Relaxed surfaces of ZrInZn (P63/mmc)

Miller indices refer to the conventional cell with roughly a = 4.6 Å, c = 6.5 Å. A slab's termination, or an adsorbate's site, needn't be the most stable one. Unless it was free, the lattice is the bulk crystal's, which may come from another functional.

A (11-20) slab (10 In, 10 Zn and 10 Zr atoms), relaxed in r2SCAN:
30
Lattice="6.5145 0 0 0 7.8744 0 0 0 24.0926" pbc="T T F"
In 4.886 2.564 7.259
In 1.629 5.31 7.259
Zn 1.629 2.467 7.358
Zn 4.886 5.407 7.358
Zr 0 0 7.666
Zr 3.257 0 7.666
Zr 0 3.937 9.637
Zr 3.257 3.937 9.637
Zn 4.886 1.358 9.741
Zn 1.629 6.516 9.741
In 1.629 1.326 9.816
In 4.886 6.548 9.816
Zr 0 0 12.046
Zr 3.257 0 12.046
In 4.886 2.638 12.046
Zn 1.629 2.656 12.046
In 1.629 5.236 12.046
Zn 4.886 5.218 12.046
In 1.629 1.326 14.276
In 4.886 6.548 14.276
Zn 4.886 1.358 14.351
Zn 1.629 6.516 14.351
Zr 0 3.937 14.456
Zr 3.257 3.937 14.456
Zr 0 0 16.427
Zr 3.257 0 16.427
Zn 1.629 2.467 16.735
Zn 4.886 5.407 16.735
In 4.886 2.564 16.834
In 1.629 5.31 16.834

A (10-12) slab (10 In, 10 Zn and 10 Zr atoms), relaxed in r2SCAN:
30
Lattice="4.5463 0 0 0 10.2198 0 0 0 25.8754" pbc="T T F"
In 0 7.39 7.441
Zn 2.273 2.512 7.67
Zr 0 4.162 8.021
Zr 2.273 9.226 8.028
In 0 1.136 8.129
Zn 2.273 6.312 8.39
Zn 0 9.349 9.963
In 2.273 4.233 10.068
Zr 2.273 1.094 10.392
Zr 0 6.238 10.394
Zn 0 3.127 10.806
In 2.273 8.295 10.893
In 0 1.156 12.529
Zn 2.273 6.255 12.54
Zr 2.273 3.195 12.938
Zr 0 8.305 12.938
Zn 2.273 0.135 13.335
In 0 5.235 13.347
In 2.273 8.315 14.983
Zn 0 3.263 15.069
Zr 0 0.152 15.481
Zr 2.273 5.296 15.483
In 2.273 2.157 15.807
Zn 0 7.261 15.913
Zn 2.273 0.078 17.485
In 0 5.254 17.746
Zr 2.273 7.384 17.848
Zr 0 2.228 17.855
Zn 2.273 3.878 18.205
In 0 9.22 18.434

A (21-30) slab (14 In, 14 Zn and 14 Zr atoms), relaxed in r2SCAN:
42
Lattice="6.5145 0 0 0 12.0284 0 0 0 24.9208" pbc="T T F"
In 4.886 11.212 7.425
Zn 1.629 11.222 7.556
In 1.629 6.136 8.176
Zr 3.281 8.739 8.162
Zr 6.491 8.739 8.162
Zn 4.886 6.226 8.258
In 4.886 3.366 8.701
Zn 1.629 3.291 8.853
Zr 3.261 0.873 9.475
Zr 6.51 0.873 9.475
Zn 4.886 10.386 10.043
In 1.629 10.366 10.086
Zn 1.629 7.713 10.421
In 4.886 7.746 10.502
Zr 3.259 5.141 10.723
Zr 6.513 5.141 10.723
Zn 4.886 2.628 11.356
In 1.629 2.625 11.519
Zn 1.629 0.087 12.017
In 4.886 0.088 12.049
Zr 0 9.451 12.46
Zr 3.257 9.451 12.46
In 1.629 6.786 12.872
Zn 4.886 6.786 12.904
In 4.886 4.248 13.402
Zn 1.629 4.245 13.564
Zr 0.002 1.732 14.198
Zr 3.256 1.732 14.198
In 1.629 11.156 14.419
Zn 4.886 11.189 14.5
In 4.886 8.536 14.835
Zn 1.629 8.515 14.878
Zr 0.004 6.001 15.446
Zr 3.253 6.001 15.446
Zn 4.886 3.582 16.068
In 1.629 3.508 16.22
Zn 1.629 0.647 16.663
In 4.886 0.737 16.744
Zr 0.024 10.163 16.759
Zr 3.233 10.163 16.759
Zn 4.886 7.68 17.365
In 1.629 7.69 17.496

A (10-10) slab (8 In, 8 Zn and 8 Zr atoms), relaxed in r2SCAN:
24
Lattice="4.5463 0 0 0 6.5145 0 0 0 29.4364" pbc="T T F"
In 0 4.886 7.367
Zn 0 1.629 7.454
Zr 2.273 3.284 8.726
Zr 2.273 6.488 8.726
In 0 1.629 10.116
Zn 0 4.886 10.074
Zn 2.273 1.629 11.419
In 2.273 4.886 11.408
Zr 0 3.26 12.772
Zr 0 6.512 12.772
Zn 2.273 4.886 14.048
In 2.273 1.629 14.056
Zn 0 1.629 15.388
In 0 4.886 15.381
Zr 2.273 0.003 16.664
Zr 2.273 3.255 16.664
In 0 1.629 18.028
Zn 0 4.886 18.018
In 2.273 4.886 19.32
Zn 2.273 1.629 19.363
Zr 0 0.027 20.71
Zr 0 3.23 20.71
Zn 2.273 4.886 21.983
In 2.273 1.629 22.069
